Relaxed structures from a DFT study of the Σ5 (310)[001] symmetric tilt grain boundary in L12 Al3Sc

They can include metastable forms and reference structures, such as a clean host or a free molecule. Learned potentials proposed many of the starting structures, and made any amorphous part.

One form of the boundary (66 Al and 22 Sc atoms), relaxed in r2SCAN:
88
Lattice="4.0866 0 0 0 12.923 0 0 0 29.1493" pbc="T T T"
Al 1.022 0.27 0.478
Al 1.022 6.722 0.489
Al 3.065 11.246 1.114
Sc 3.065 4.787 1.166
Al 1.022 2.846 1.811
Al 1.022 9.294 1.79
Sc 3.065 0.894 2.419
Al 3.065 7.359 2.488
Al 1.022 11.9 3.047
Al 1.022 5.465 3.108
Sc 3.065 9.958 3.655
Al 3.065 3.439 3.758
Al 1.022 1.52 4.394
Al 1.022 8.062 4.508
Sc 3.065 6.023 5.113
Al 3.065 12.478 5.065
Al 1.022 4.038 5.433
Al 1.022 10.666 5.534
Sc 3.065 2.229 6.543
Al 1.022 0.189 6.771
Al 1.022 6.803 6.936
Sc 3.065 8.939 6.893
Al 1.022 4.244 7.969
Al 1.022 10.743 8.182
Al 3.065 6.249 8.522
Al 3.065 12.642 8.556
Al 1.022 8.209 9.179
Sc 1.022 1.656 9.264
Al 3.065 3.61 9.749
Al 3.065 9.999 9.821
Sc 1.022 5.566 10.534
Al 1.022 12.001 10.575
Al 3.065 1.015 11.17
Al 3.065 7.491 11.173
Al 1.022 2.973 11.808
Sc 1.022 9.403 11.856
Al 3.065 4.908 12.467
Al 3.065 11.357 12.473
Sc 1.022 0.377 13.107
Al 1.022 6.839 13.134
Al 3.065 2.324 13.754
Al 3.065 8.769 13.79
Sc 1.022 4.266 14.429
Al 1.022 10.717 14.429
Al 3.065 6.201 15.064
Al 3.065 12.653 15.053
Al 1.022 1.677 15.689
Sc 1.022 8.136 15.741
Al 3.065 3.629 16.364
Al 3.065 10.077 16.386
Sc 1.022 12.029 16.994
Al 1.022 5.564 17.063
Al 3.065 1.023 17.622
Al 3.065 7.458 17.683
Sc 1.022 2.965 18.23
Al 1.022 9.484 18.333
Al 3.065 11.403 18.969
Al 3.065 4.861 19.083
Al 1.022 0.445 19.64
Sc 1.022 6.9 19.688
Al 3.065 8.885 20.008
Al 3.065 2.257 20.108
Sc 1.022 10.694 21.117
Al 3.065 12.734 21.346
Sc 1.022 3.984 21.467
Al 3.065 6.12 21.511
Al 3.065 8.679 22.544
Al 3.065 2.18 22.756
Al 1.022 0.281 23.131
Al 1.022 6.674 23.096
Al 3.065 4.714 23.754
Sc 3.065 11.267 23.838
Al 1.022 9.313 24.324
Al 1.022 2.924 24.396
Al 3.065 0.922 25.149
Sc 3.065 7.357 25.109
Al 1.022 5.432 25.748
Al 1.022 11.908 25.745
Sc 3.065 3.52 26.431
Al 3.065 9.95 26.383
Al 1.022 1.566 27.048
Al 1.022 8.015 27.042
Al 3.065 6.084 27.709
Sc 3.065 12.546 27.682
Al 1.022 10.599 28.329
Al 1.022 4.153 28.365
Al 3.065 2.206 29.004
Sc 3.065 8.657 29.003

One form of the boundary (54 Al and 18 Sc atoms), relaxed in r2SCAN:
72
Lattice="4.0866 0 0 0 12.923 0 0 0 24.2829" pbc="T T T"
Al 1.022 0.273 0.344
Al 1.022 6.771 0.373
Sc 3.065 4.846 0.928
Al 3.065 11.223 1.095
Al 1.022 2.912 1.591
Al 1.022 9.367 1.739
Sc 3.065 0.944 2.177
Al 3.065 7.367 2.358
Al 1.022 5.412 2.997
Al 1.022 11.961 2.999
Al 3.065 3.508 3.595
Sc 3.065 10.016 3.88
Al 1.022 7.929 4.035
Al 1.022 1.641 4.062
Al 3.065 0.045 5.038
Sc 3.065 6.135 5.171
Al 1.022 3.997 5.431
Al 1.022 11.212 5.68
Al 1.022 8.223 6.564
Sc 1.022 1.468 6.836
Al 3.065 10.055 7.166
Al 3.065 3.545 7.27
Sc 1.022 5.502 7.901
Al 1.022 11.97 8.149
Al 3.065 7.47 8.378
Al 3.065 0.988 8.692
Sc 1.022 9.372 9.227
Al 1.022 2.953 9.288
Al 3.065 4.871 9.867
Al 3.065 11.313 9.916
Al 1.022 6.802 10.471
Sc 1.022 0.384 10.616
Al 3.065 8.731 11.138
Al 3.065 2.332 11.237
Al 1.022 10.666 11.816
Sc 1.022 4.263 11.87
Al 3.065 6.152 12.514
Al 3.065 12.65 12.485
Sc 1.022 8.077 13.07
Al 1.022 1.7 13.236
Al 3.065 10.011 13.732
Al 3.065 3.556 13.88
Sc 1.022 11.979 14.318
Al 1.022 5.556 14.5
Al 3.065 0.962 15.14
Al 3.065 7.511 15.138
Al 1.022 9.415 15.736
Sc 1.022 2.907 16.022
Al 3.065 4.994 16.177
Al 3.065 11.282 16.203
Al 1.022 12.878 17.179
Sc 1.022 6.788 17.313
Al 3.065 8.926 17.572
Al 3.065 1.711 17.822
Al 3.065 4.7 18.705
Sc 3.065 11.455 18.978
Al 1.022 2.868 19.307
Al 1.022 9.378 19.412
Sc 3.065 7.421 20.042
Al 3.065 0.953 20.29
Al 1.022 5.453 20.519
Al 1.022 11.935 20.833
Sc 3.065 3.551 21.368
Al 3.065 9.97 21.43
Al 1.022 8.052 22.008
Al 1.022 1.61 22.057
Al 3.065 6.121 22.612
Sc 3.065 12.539 22.758
Al 1.022 4.192 23.279
Al 1.022 10.591 23.378
Al 3.065 2.257 23.957
Sc 3.065 8.66 24.012

One form of the boundary (60 Al and 20 Sc atoms), relaxed in r2SCAN:
80
Lattice="4.0866 0 0 0 12.923 0 0 0 26.9728" pbc="T T T"
Al 3.065 0.375 0.348
Sc 3.065 6.807 0.277
Al 1.022 11.308 0.937
Al 1.022 4.904 1.005
Sc 3.065 2.972 1.627
Al 3.065 9.378 1.57
Al 1.022 7.468 2.24
Al 1.022 1.03 2.313
Sc 3.065 11.96 2.812
Al 3.065 5.512 3.002
Al 1.022 10.078 3.551
Al 1.022 3.57 3.689
Sc 3.065 8.183 4.179
Al 3.065 1.591 4.266
Al 1.022 6.213 4.822
Al 1.022 12.606 4.782
Al 3.065 10.913 5.528
Sc 3.065 4.202 5.833
Al 1.022 1.962 6.133
Al 1.022 9.043 6.261
Al 3.065 7.264 6.983
Al 1.022 5.655 7.382
Sc 1.022 11.962 7.603
Al 3.065 1.323 7.876
Al 3.065 9.739 8.078
Sc 1.022 3.256 8.666
Al 3.065 5.349 9.111
Sc 1.022 7.69 9.481
Al 3.065 11.942 9.523
Al 1.022 0.806 9.968
Al 3.065 2.791 10.548
Al 3.065 9.351 10.725
Al 1.022 4.84 11.092
Sc 1.022 11.244 11.323
Al 3.065 6.757 11.672
Al 3.065 0.273 11.957
Sc 1.022 2.24 12.487
Al 1.022 8.645 12.459
Al 3.065 4.197 13.083
Al 3.065 10.605 13.223
Sc 1.022 6.116 13.763
Al 1.022 12.548 13.834
Al 3.065 1.615 14.424
Al 3.065 8.019 14.491
Al 1.022 3.545 15.057
Sc 1.022 9.951 15.113
Al 3.065 5.455 15.726
Al 3.065 11.893 15.8
Sc 1.022 0.963 16.298
Al 1.022 7.411 16.488
Al 3.065 2.845 17.038
Al 3.065 9.353 17.175
Sc 1.022 4.74 17.665
Al 1.022 11.332 17.753
Al 3.065 0.317 18.268
Al 3.065 6.71 18.308
Al 1.022 2.01 19.015
Sc 1.022 8.721 19.32
Al 3.065 10.961 19.619
Al 3.065 3.88 19.748
Al 1.022 5.659 20.469
Al 3.065 7.268 20.869
Sc 3.065 0.961 21.09
Al 1.022 11.6 21.362
Al 1.022 3.184 21.564
Sc 3.065 9.667 22.152
Al 1.022 7.574 22.598
Al 1.022 0.981 23.009
Sc 3.065 5.233 22.967
Al 3.065 12.117 23.454
Al 1.022 10.132 24.034
Al 1.022 3.572 24.212
Al 3.065 8.083 24.579
Sc 3.065 1.679 24.81
Al 1.022 6.166 25.159
Al 1.022 12.65 25.443
Al 3.065 4.278 25.946
Sc 3.065 10.683 25.973
Al 1.022 8.726 26.569
Al 1.022 2.318 26.709

The boundary's supercell (132 Al and 44 Sc atoms), relaxed in r2SCAN:
176
Lattice="8.1732 0 0 4.0866 12.923 0 0 0 29.1493" pbc="T T T"
Al 1.022 0.267 0.477
Al 5.108 0.267 0.477
Al 5.108 6.722 0.485
Al 9.195 6.722 0.485
Al 7.152 11.242 1.112
Al 11.238 11.242 1.112
Sc 3.065 4.784 1.162
Sc 7.152 4.784 1.162
Al 1.022 2.841 1.806
Al 5.108 2.841 1.806
Al 5.108 9.287 1.785
Al 9.195 9.287 1.785
Sc 3.065 0.887 2.413
Sc 7.152 0.887 2.413
Al 3.065 7.355 2.48
Al 7.152 7.355 2.48
Al 5.108 11.893 3.041
Al 9.195 11.893 3.041
Al 5.108 5.459 3.099
Al 9.195 5.459 3.099
Sc 7.152 9.947 3.652
Sc 11.238 9.947 3.652
Al 3.065 3.429 3.752
Al 7.152 3.429 3.752
Al 1.022 1.507 4.388
Al 5.108 1.507 4.388
Al 5.108 8.052 4.504
Al 9.195 8.052 4.504
Sc 3.065 6.011 5.107
Sc 7.152 6.011 5.107
Al 7.152 12.47 5.059
Al 11.238 12.47 5.06
Al 5.108 4.025 5.427
Al 9.195 4.025 5.427
Al 5.108 10.655 5.535
Al 9.195 10.655 5.535
Sc 3.065 2.217 6.539
Sc 7.152 2.217 6.539
Al 1.022 0.171 6.773
Al 5.108 0.171 6.773
Al 5.108 6.789 6.938
Al 9.195 6.789 6.938
Sc 3.065 8.92 6.889
Sc 7.152 8.92 6.889
Al 5.108 4.228 7.966
Al 9.195 4.228 7.966
Al 5.108 10.732 8.184
Al 9.195 10.731 8.184
Al 3.065 6.244 8.527
Al 7.152 6.243 8.527
Al 7.152 12.638 8.571
Al 11.238 12.637 8.571
Al 5.108 8.196 9.18
Al 9.195 8.196 9.18
Sc 1.022 1.649 9.267
Sc 5.108 1.649 9.267
Al 3.065 3.604 9.749
Al 7.152 3.604 9.749
Al 7.151 10 9.827
Al 11.238 10 9.827
Sc 5.108 5.556 10.531
Sc 9.195 5.556 10.531
Al 5.108 11.998 10.575
Al 9.195 11.998 10.575
Al 3.065 1.013 11.173
Al 7.152 1.013 11.173
Al 3.065 7.484 11.177
Al 7.152 7.484 11.177
Al 1.022 2.969 11.812
Al 5.108 2.969 11.812
Sc 5.108 9.398 11.853
Sc 9.195 9.398 11.853
Al 3.065 4.902 12.467
Al 7.152 4.902 12.467
Al 7.152 11.353 12.471
Al 11.238 11.353 12.471
Sc 1.022 0.375 13.108
Sc 5.108 0.375 13.108
Al 5.108 6.838 13.134
Al 9.195 6.838 13.134
Al 3.065 2.323 13.756
Al 7.152 2.323 13.756
Al 3.065 8.766 13.785
Al 7.152 8.766 13.785
Sc 5.108 4.264 14.429
Sc 9.195 4.264 14.429
Al 5.108 10.718 14.426
Al 9.195 10.718 14.426
Al 3.065 6.201 15.06
Al 7.152 6.201 15.06
Al 7.152 12.656 15.051
Al 11.238 12.656 15.051
Al 1.022 1.681 15.686
Al 5.108 1.681 15.686
Sc 5.108 8.139 15.737
Sc 9.195 8.139 15.737
Al 3.065 3.636 16.36
Al 7.152 3.636 16.36
Al 7.152 10.082 16.38
Al 11.238 10.082 16.38
Sc 5.108 12.036 16.988
Sc 9.195 12.036 16.988
Al 5.108 5.568 17.055
Al 9.195 5.568 17.055
Al 3.065 1.03 17.616
Al 7.152 1.03 17.616
Al 3.065 7.464 17.674
Al 7.152 7.464 17.674
Sc 1.022 2.976 18.227
Sc 5.108 2.976 18.227
Al 5.108 9.494 18.327
Al 9.195 9.494 18.327
Al 7.152 11.416 18.963
Al 11.238 11.416 18.963
Al 3.065 4.871 19.078
Al 7.152 4.871 19.078
Al 1.022 0.453 19.634
Al 5.108 0.453 19.634
Sc 5.108 6.912 19.682
Sc 9.195 6.912 19.682
Al 3.065 8.898 20.002
Al 7.152 8.898 20.002
Al 3.065 2.268 20.11
Al 7.152 2.268 20.11
Sc 5.108 10.706 21.114
Sc 9.195 10.706 21.114
Al 7.152 12.752 21.348
Al 11.238 12.752 21.348
Sc 5.108 4.003 21.464
Sc 9.195 4.003 21.464
Al 3.065 6.134 21.513
Al 7.152 6.134 21.513
Al 3.065 8.695 22.541
Al 7.152 8.695 22.54
Al 3.065 2.192 22.758
Al 7.151 2.191 22.758
Al 1.022 0.286 23.145
Al 5.108 0.285 23.146
Al 5.108 6.68 23.102
Al 9.195 6.679 23.102
Al 3.065 4.727 23.754
Al 7.151 4.727 23.754
Sc 7.152 11.274 23.842
Sc 11.238 11.274 23.842
Al 5.108 9.319 24.323
Al 9.195 9.319 24.323
Al 1.022 2.923 24.402
Al 5.108 2.923 24.402
Al 3.065 0.925 25.15
Al 7.152 0.925 25.15
Sc 3.065 7.367 25.106
Sc 7.152 7.367 25.105
Al 5.108 11.91 25.748
Al 9.195 11.91 25.748
Al 5.108 5.439 25.752
Al 9.195 5.439 25.752
Sc 3.065 3.525 26.427
Sc 7.152 3.525 26.427
Al 7.152 9.954 26.386
Al 11.238 9.954 26.386
Al 1.022 1.57 27.046
Al 5.108 1.57 27.046
Al 5.108 8.021 27.042
Al 9.195 8.021 27.042
Al 3.065 6.085 27.709
Al 7.152 6.085 27.709
Sc 7.152 12.548 27.682
Sc 11.238 12.548 27.682
Al 5.108 10.6 28.331
Al 9.195 10.6 28.331
Al 5.108 4.157 28.359
Al 9.195 4.157 28.359
Al 3.065 2.205 29
Al 7.152 2.205 29
Sc 3.065 8.659 29.004
Sc 7.152 8.659 29.004

The cleaved cell (66 Al and 22 Sc atoms), relaxed in r2SCAN:
88
Lattice="4.0866 0 0 0 12.923 0 0 0 42.1493" pbc="T T F"
Al 1.022 6.733 6.527
Sc 3.065 8.938 6.674
Al 1.022 4.285 7.504
Al 1.022 10.787 7.602
Al 3.065 12.467 8.076
Al 3.065 6.303 8.2
Sc 1.022 1.624 8.638
Al 1.022 8.246 8.805
Al 3.065 3.626 9.315
Al 3.065 10.023 9.441
Al 1.022 11.978 10.073
Sc 1.022 5.604 10.163
Al 3.065 1.008 10.632
Al 3.065 7.515 10.776
Al 1.022 2.963 11.317
Sc 1.022 9.415 11.491
Al 3.065 4.879 12.037
Al 3.065 11.369 12.019
Sc 1.022 0.38 12.624
Al 1.022 6.834 12.733
Al 3.065 2.323 13.279
Al 3.065 8.785 13.389
Sc 1.022 4.25 13.993
Al 1.022 10.736 14.002
Al 3.065 12.669 14.601
Al 3.065 6.194 14.651
Al 1.022 1.678 15.239
Sc 1.022 8.144 15.32
Al 3.065 3.628 15.923
Al 3.065 10.091 15.952
Al 1.022 5.564 16.633
Sc 1.022 12.04 16.558
Al 3.065 1.03 17.177
Al 3.065 7.461 17.254
Sc 1.022 2.966 17.791
Al 1.022 9.494 17.905
Al 3.065 11.414 18.535
Al 3.065 4.868 18.645
Al 1.022 0.455 19.203
Sc 1.022 6.909 19.251
Al 3.065 8.894 19.577
Al 3.065 2.261 19.671
Sc 1.022 10.706 20.689
Al 3.065 12.741 20.915
Sc 1.022 3.992 21.023
Al 3.065 6.126 21.073
Al 3.065 8.679 22.11
Al 3.065 2.187 22.323
Al 1.022 0.276 22.701
Al 1.022 6.667 22.664
Al 3.065 4.716 23.316
Sc 3.065 11.261 23.4
Al 1.022 9.307 23.889
Al 1.022 2.924 23.962
Al 3.065 0.915 24.716
Sc 3.065 7.349 24.67
Al 1.022 5.428 25.322
Al 1.022 11.902 25.313
Sc 3.065 3.515 25.986
Al 3.065 9.942 25.951
Al 1.022 1.563 26.617
Al 1.022 8.01 26.608
Al 3.065 6.076 27.281
Sc 3.065 12.54 27.251
Al 1.022 4.146 27.936
Al 1.022 10.595 27.896
Al 3.065 2.208 28.574
Sc 3.065 8.65 28.565
Al 1.022 0.275 29.196
Al 1.022 6.724 29.214
Al 3.065 11.248 29.841
Sc 3.065 4.789 29.901
Al 1.022 2.849 30.53
Al 1.022 9.296 30.5
Sc 3.065 0.906 31.141
Al 3.065 7.373 31.213
Al 1.022 11.906 31.769
Al 1.022 5.415 31.862
Sc 3.065 9.973 32.399
Al 3.065 3.467 32.508
Al 1.022 1.517 33.144
Al 1.022 8.031 33.121
Sc 3.065 6.072 33.814
Al 3.065 12.475 33.883
Al 1.022 4.099 34.326
Al 1.022 10.724 34.281
Sc 3.065 2.186 35.115
Al 1.022 0.211 35.623

The cleaved cell (66 Al and 22 Sc atoms), relaxed in r2SCAN:
88
Lattice="4.0866 0 0 0 12.923 0 0 0 42.1493" pbc="T T F"
Al 1.022 10.714 6.586
Al 3.065 12.523 6.957
Sc 1.022 1.649 7.529
Al 1.022 8.24 7.587
Al 3.065 3.553 8.29
Al 3.065 10.117 8.322
Sc 1.022 5.572 8.744
Al 1.022 12.07 8.957
Al 3.065 7.533 9.412
Al 3.065 1.042 9.51
Al 1.022 2.994 10.127
Sc 1.022 9.49 10.281
Al 3.065 4.933 10.745
Al 3.065 11.414 10.865
Al 1.022 6.864 11.417
Sc 1.022 0.423 11.498
Al 3.065 2.371 12.092
Al 3.065 8.789 12.132
Sc 1.022 4.302 12.759
Al 1.022 10.753 12.805
Al 3.065 6.23 13.393
Al 3.065 12.705 13.423
Al 1.022 1.728 14.044
Sc 1.022 8.152 14.071
Al 3.065 3.672 14.706
Al 3.065 10.104 14.739
Al 1.022 5.601 15.401
Sc 1.022 12.072 15.351
Al 3.065 1.069 15.972
Al 3.065 7.487 16.022
Sc 1.022 3.006 16.58
Al 1.022 9.517 16.672
Al 3.065 11.441 17.313
Al 3.065 4.906 17.42
Al 1.022 0.491 17.991
Sc 1.022 6.944 18.031
Al 3.065 8.923 18.343
Al 3.065 2.298 18.455
Sc 1.022 10.733 19.458
Al 3.065 12.773 19.698
Sc 1.022 4.029 19.796
Al 3.065 6.16 19.847
Al 3.065 8.713 20.879
Al 3.065 2.219 21.101
Al 1.022 6.705 21.435
Al 1.022 0.307 21.483
Al 3.065 4.75 22.087
Sc 3.065 11.292 22.179
Al 1.022 2.946 22.734
Al 1.022 9.341 22.663
Sc 3.065 7.391 23.445
Al 3.065 0.941 23.492
Al 1.022 5.46 24.072
Al 1.022 11.935 24.095
Al 3.065 9.983 24.731
Sc 3.065 3.542 24.755
Al 1.022 1.585 25.394
Al 1.022 8.054 25.377
Al 3.065 6.118 26.033
Sc 3.065 12.566 26.04
Al 1.022 4.17 26.682
Al 1.022 10.633 26.691
Al 3.065 2.219 27.336
Sc 3.065 8.703 27.338
Al 1.022 0.285 27.996
Al 1.022 6.763 27.956
Sc 3.065 4.813 28.613
Al 3.065 11.276 28.657
Al 1.022 2.865 29.26
Al 1.022 9.33 29.31
Sc 3.065 0.919 29.944
Al 3.065 7.417 29.922
Al 1.022 5.498 30.523
Al 1.022 11.92 30.662
Al 3.065 3.512 31.177
Sc 3.065 9.978 31.223
Al 1.022 1.569 31.86
Al 1.022 8.096 32.04
Sc 3.065 6.097 32.429
Al 3.065 12.473 32.707
Al 1.022 4.194 33.049
Al 1.022 10.678 33.278
Sc 3.065 2.274 33.767
Sc 3.065 8.738 34.279
Al 1.022 0.31 34.37
Al 1.022 6.66 34.499
Al 3.065 4.907 35.052
Al 1.022 3.25 35.563
